Relaxed structures from a DFT study of Al(C2H5)Cp adsorbed on Al/Co-terminated CoAl(110)

They can include metastable forms and reference structures, such as a clean host or a free molecule. Learned potentials proposed many of the starting structures, and made any amorphous part.

A slab (Al33C7Co32H10), relaxed in rev-vdW-DF2 with the first 32 atoms held:
82
Lattice="9.8332 0 0 -3.2777 9.2708 0 0 0 25" pbc="T T F"
Al 0 0 6
Co 2.458 0 6
Al 4.917 0 6
Co 7.375 0 6
Co -0.819 2.318 6
Al 1.639 2.318 6
Co 4.097 2.318 6
Al 6.555 2.318 6
Al -1.639 4.635 6
Co 0.819 4.635 6
Al 3.278 4.635 6
Co 5.736 4.635 6
Co -2.458 6.953 6
Al 0 6.953 6
Co 2.458 6.953 6
Al 4.917 6.953 6
Co 0.819 1.159 8.007
Al 3.278 1.159 8.007
Co 5.736 1.159 8.007
Al 8.194 1.159 8.007
Al 0 3.477 8.007
Co 2.458 3.477 8.007
Al 4.917 3.477 8.007
Co 7.375 3.477 8.007
Co -0.819 5.794 8.007
Al 1.639 5.794 8.007
Co 4.097 5.794 8.007
Al 6.555 5.794 8.007
Al -1.639 8.112 8.007
Co 0.819 8.112 8.007
Al 3.278 8.112 8.007
Co 5.736 8.112 8.007
Co 7.367 0.011 10.017
Al 1.631 2.323 10.017
Co 4.11 2.304 10.021
Al 6.555 2.317 10.042
Co 9.008 2.322 9.979
Co 0.813 4.639 9.978
Al 3.28 4.636 9.988
Co 5.736 4.629 9.992
Al 8.187 4.64 9.998
Al 4.927 6.946 10.022
Co -2.453 6.955 9.993
Al 0 6.954 10.042
Co 2.445 6.957 10.016
Al -3.278 9.269 9.991
Co -0.803 9.264 10.023
Al 1.648 9.265 10.055
Co 0.792 1.155 11.944
Co 2.456 3.505 11.934
Co 7.387 3.525 11.934
Co 4.072 5.745 11.929
Co -0.861 5.768 11.935
Co 5.773 8.15 11.93
Co 5.747 1.133 12.088
Al 3.275 1.162 12.074
Al 8.217 1.194 12.101
Al -0.008 3.483 12.083
Al 4.905 3.462 12.117
Al 1.613 5.762 12.099
Al 6.525 5.815 12.136
Al -1.629 8.129 12.117
Co 0.849 8.111 12.086
Al 3.34 8.067 12.052
Al 1.825 2.177 13.903
C 5.909 0.218 13.955
C 5.039 1.373 14.021
C 1.768 8.265 13.953
C 0.388 8.696 14.018
C 3.615 0.918 14.279
H 6.882 0.199 14.454
H 5.385 2.281 14.523
H 2.112 7.354 14.454
H -0.35 8.063 14.521
H 3.343 1.109 15.338
H 0.277 3.309 15.584
C 1.259 2.816 15.69
H 2.433 4.669 15.667
C 2.275 3.788 16.311
H 1.094 1.948 16.355
H 3.263 3.319 16.45
H 1.951 4.153 17.3

A slab (Al33C7Co32H10), relaxed in rev-vdW-DF2 with the first 32 atoms held:
82
Lattice="9.8332 0 0 -3.2777 9.2708 0 0 0 25" pbc="T T F"
Al 0 0 6
Co 2.458 0 6
Al 4.917 0 6
Co 7.375 0 6
Co -0.819 2.318 6
Al 1.639 2.318 6
Co 4.097 2.318 6
Al 6.555 2.318 6
Al -1.639 4.635 6
Co 0.819 4.635 6
Al 3.278 4.635 6
Co 5.736 4.635 6
Co -2.458 6.953 6
Al 0 6.953 6
Co 2.458 6.953 6
Al 4.917 6.953 6
Co 0.819 1.159 8.007
Al 3.278 1.159 8.007
Co 5.736 1.159 8.007
Al 8.194 1.159 8.007
Al 0 3.477 8.007
Co 2.458 3.477 8.007
Al 4.917 3.477 8.007
Co 7.375 3.477 8.007
Co -0.819 5.794 8.007
Al 1.639 5.794 8.007
Co 4.097 5.794 8.007
Al 6.555 5.794 8.007
Al -1.639 8.112 8.007
Co 0.819 8.112 8.007
Al 3.278 8.112 8.007
Co 5.736 8.112 8.007
Co 2.442 0.007 10.023
Al 4.916 0.002 9.991
Co -0.806 2.314 10.016
Al 1.638 2.316 10.041
Co 4.091 2.316 9.993
Al 6.545 2.325 10.021
Co 0.825 4.631 9.978
Al 3.285 4.63 9.998
Co 5.736 4.642 9.992
Al 8.193 4.635 9.992
Al 0.008 6.947 10.017
Co 2.465 6.949 9.978
Al 4.918 6.954 10.04
Co 7.363 6.966 10.022
Co 4.105 9.26 10.016
Al 9.825 0.006 10.055
Co 5.7 1.123 11.93
Co 2.496 3.501 11.934
Co 7.396 3.522 11.93
Co -0.813 5.769 11.944
Co 4.087 5.751 11.933
Co 0.845 8.115 11.941
Al 3.269 1.141 12.119
Co 0.791 1.16 12.089
Al 8.133 1.202 12.051
Al 0.022 3.509 12.099
Al 4.944 3.457 12.134
Al 1.646 5.789 12.074
Al 6.57 5.807 12.117
Al -1.637 8.109 12.074
Al 3.254 8.08 12.098
Co 5.724 8.137 12.087
Al -0.193 7.095 13.912
C 1.25 0.573 14.023
C -0.13 1.006 13.955
C 6.43 7.898 14.02
C 5.561 9.054 13.953
C -1.98 8.351 14.284
H 1.986 1.206 14.528
H -0.473 1.916 14.456
H 6.08 6.99 14.521
H 4.587 9.073 14.451
H 1.635 4.832 15.264
H 2.605 6.307 15.263
H -1.718 8.163 15.346
C 0.485 6.644 15.721
C 1.765 5.803 15.771
H -0.333 6.125 16.256
H 0.635 7.601 16.257
H 2.086 5.592 16.804
